Relaxed surfaces of C15Hf30SbBr29Au (Cm)

Miller indices refer to the conventional cell with roughly a = 18.0 Å, b = 17.4 Å, c = 11.0 Å, beta = 90.1°. A slab's termination, or an adsorbate's site, needn't be the most stable one. Unless it was free, the lattice is the bulk crystal's, which may come from another functional.

A (001) slab with H added as an adsorbate (1 Au, 29 Br, 15 C, 1 H, 30 Hf and 1 Sb atoms), relaxed in r2SCAN with the first 60 atoms held:
77
Lattice="12.5207 0 0 -0.4776 12.5116 0 0 0 23.685" pbc="T T F"
Br 1.663 0.805 6.256
Br 10.81 1.647 6.274
Br 7.449 2.476 6.28
Br 4.079 3.305 6.27
Br 0.704 4.143 6.267
Br 9.853 4.974 6.28
Br 6.491 5.804 6.275
Br 3.12 6.638 6.266
Br -0.257 7.479 6.263
Br 8.896 8.309 6.27
Br 5.529 9.141 6.266
Br 2.158 9.974 6.253
Br 11.302 10.819 6.256
Br 7.93 11.65 6.267
Br 4.56 12.483 6.263
Hf 6.961 0.53 8.198
Hf 3.575 1.352 8.193
Hf 0.223 2.193 8.195
Hf 9.367 3.036 8.225
Hf 6.003 3.858 8.207
Hf 2.629 4.693 8.198
Hf 11.779 5.535 8.198
Hf 8.416 6.366 8.207
Hf 5.047 7.194 8.199
Hf 1.673 8.032 8.19
Hf 10.828 8.888 8.193
Hf 7.454 9.705 8.198
Hf 4.081 10.533 8.19
Hf 0.721 11.358 8.186
Hf 9.86 12.205 8.195
C 12.274 0.238 9.328
C 8.885 1.078 9.33
C 5.508 1.911 9.339
C 2.148 2.747 9.339
C 11.305 3.592 9.33
C 4.556 5.25 9.342
C 1.189 6.092 9.335
C 10.344 6.935 9.339
C 6.97 7.758 9.342
C 3.604 8.583 9.333
C 0.231 9.424 9.334
C 9.38 10.261 9.339
C 6.001 11.091 9.335
C 2.635 11.921 9.334
C 7.924 4.425 9.352
Hf 1.659 0.799 10.483
Hf 10.803 1.654 10.501
Hf 7.456 2.469 10.534
Hf 4.072 3.303 10.487
Hf 0.706 4.147 10.489
Hf 9.861 4.966 10.534
Hf 6.482 5.812 10.495
Hf 3.114 6.644 10.482
Hf -0.254 7.479 10.482
Hf 8.898 8.317 10.487
Hf 5.523 9.146 10.482
Hf 2.157 9.976 10.476
Hf 11.308 10.823 10.483
Hf 7.926 11.648 10.489
Hf 4.56 12.481 10.482
Br 6.932 0.488 12.398
Br 3.601 1.355 12.4
Br 0.271 2.187 12.388
Br 5.957 3.88 12.4
Br 2.626 4.706 12.404
Br 11.826 5.572 12.401
Br 8.392 6.416 12.401
Br 5.033 7.207 12.404
Br 1.683 8.045 12.401
Br 10.827 8.864 12.402
Br 7.441 9.71 12.403
Br 4.07 10.525 12.4
Br 0.714 11.365 12.399
Br 9.868 12.163 12.388
Sb 9.385 3.032 12.581
Au 8.74 2.688 15.082
H 8.245 2.438 16.575

A (001) slab (1 Au, 29 Br, 15 C, 30 Hf and 1 Sb atoms), relaxed in r2SCAN with the first 60 atoms held:
76
Lattice="12.5207 0 0 -0.4776 12.5116 0 0 0 23.685" pbc="T T F"
Br 1.663 0.805 6.256
Br 10.81 1.647 6.274
Br 7.449 2.476 6.28
Br 4.079 3.305 6.27
Br 0.704 4.143 6.267
Br 9.853 4.974 6.28
Br 6.491 5.804 6.275
Br 3.12 6.638 6.266
Br -0.257 7.479 6.263
Br 8.896 8.309 6.27
Br 5.529 9.141 6.266
Br 2.158 9.974 6.253
Br 11.302 10.819 6.256
Br 7.93 11.65 6.267
Br 4.56 12.483 6.263
Hf 6.961 0.53 8.198
Hf 3.575 1.352 8.193
Hf 0.223 2.193 8.195
Hf 9.367 3.036 8.225
Hf 6.003 3.858 8.207
Hf 2.629 4.693 8.198
Hf 11.779 5.535 8.198
Hf 8.416 6.366 8.207
Hf 5.047 7.194 8.199
Hf 1.673 8.032 8.19
Hf 10.828 8.888 8.193
Hf 7.454 9.705 8.198
Hf 4.081 10.533 8.19
Hf 0.721 11.358 8.186
Hf 9.86 12.205 8.195
C 12.274 0.238 9.328
C 8.885 1.078 9.33
C 5.508 1.911 9.339
C 2.148 2.747 9.339
C 11.305 3.592 9.33
C 4.556 5.25 9.342
C 1.189 6.092 9.335
C 10.344 6.935 9.339
C 6.97 7.758 9.342
C 3.604 8.583 9.333
C 0.231 9.424 9.334
C 9.38 10.261 9.339
C 6.001 11.091 9.335
C 2.635 11.921 9.334
C 7.924 4.425 9.352
Hf 1.659 0.799 10.483
Hf 10.803 1.654 10.501
Hf 7.456 2.469 10.534
Hf 4.072 3.303 10.487
Hf 0.706 4.147 10.489
Hf 9.861 4.966 10.534
Hf 6.482 5.812 10.495
Hf 3.114 6.644 10.482
Hf -0.254 7.479 10.482
Hf 8.898 8.317 10.487
Hf 5.523 9.146 10.482
Hf 2.157 9.976 10.476
Hf 11.308 10.823 10.483
Hf 7.926 11.648 10.489
Hf 4.56 12.481 10.482
Br 6.924 0.484 12.407
Br 3.598 1.355 12.407
Br 0.272 2.184 12.396
Br 5.945 3.882 12.409
Br 2.623 4.707 12.41
Br 11.824 5.574 12.407
Br 8.391 6.423 12.409
Br 5.032 7.208 12.41
Br 1.68 8.044 12.405
Br 10.827 8.865 12.407
Br 7.44 9.711 12.41
Br 4.069 10.526 12.405
Br 0.714 11.364 12.405
Br 9.871 12.156 12.396
Sb 9.376 3.027 12.531
Au 9.383 3.053 15.039

A (001) slab with OH added as an adsorbate (1 Au, 29 Br, 15 C, 1 H, 30 Hf, 1 O and 1 Sb atoms), relaxed in r2SCAN with the first 60 atoms held:
78
Lattice="12.5207 0 0 -0.4776 12.5116 0 0 0 23.685" pbc="T T F"
Br 1.663 0.805 6.256
Br 10.81 1.647 6.274
Br 7.449 2.476 6.28
Br 4.079 3.305 6.27
Br 0.704 4.143 6.267
Br 9.853 4.974 6.28
Br 6.491 5.804 6.275
Br 3.12 6.638 6.266
Br -0.257 7.479 6.263
Br 8.896 8.309 6.27
Br 5.529 9.141 6.266
Br 2.158 9.974 6.253
Br 11.302 10.819 6.256
Br 7.93 11.65 6.267
Br 4.56 12.483 6.263
Hf 6.961 0.53 8.198
Hf 3.575 1.352 8.193
Hf 0.223 2.193 8.195
Hf 9.367 3.036 8.225
Hf 6.003 3.858 8.207
Hf 2.629 4.693 8.198
Hf 11.779 5.535 8.198
Hf 8.416 6.366 8.207
Hf 5.047 7.194 8.199
Hf 1.673 8.032 8.19
Hf 10.828 8.888 8.193
Hf 7.454 9.705 8.198
Hf 4.081 10.533 8.19
Hf 0.721 11.358 8.186
Hf 9.86 12.205 8.195
C 12.274 0.238 9.328
C 8.885 1.078 9.33
C 5.508 1.911 9.339
C 2.148 2.747 9.339
C 11.305 3.592 9.33
C 4.556 5.25 9.342
C 1.189 6.092 9.335
C 10.344 6.935 9.339
C 6.97 7.758 9.342
C 3.604 8.583 9.333
C 0.231 9.424 9.334
C 9.38 10.261 9.339
C 6.001 11.091 9.335
C 2.635 11.921 9.334
C 7.924 4.425 9.352
Hf 1.659 0.799 10.483
Hf 10.803 1.654 10.501
Hf 7.456 2.469 10.534
Hf 4.072 3.303 10.487
Hf 0.706 4.147 10.489
Hf 9.861 4.966 10.534
Hf 6.482 5.812 10.495
Hf 3.114 6.644 10.482
Hf -0.254 7.479 10.482
Hf 8.898 8.317 10.487
Hf 5.523 9.146 10.482
Hf 2.157 9.976 10.476
Hf 11.308 10.823 10.483
Hf 7.926 11.648 10.489
Hf 4.56 12.481 10.482
Br 6.93 0.488 12.401
Br 3.599 1.355 12.401
Br 0.263 2.188 12.39
Br 5.954 3.881 12.403
Br 2.625 4.706 12.404
Br 11.823 5.571 12.402
Br 8.392 6.417 12.403
Br 5.033 7.207 12.404
Br 1.682 8.044 12.4
Br 10.826 8.865 12.401
Br 7.441 9.711 12.403
Br 4.069 10.525 12.4
Br 0.714 11.365 12.398
Br 9.867 12.167 12.389
Sb 9.374 3.036 12.572
Au 9.325 2.868 15.06
O 9.201 2.644 17.024
H 9.763 3.308 17.436
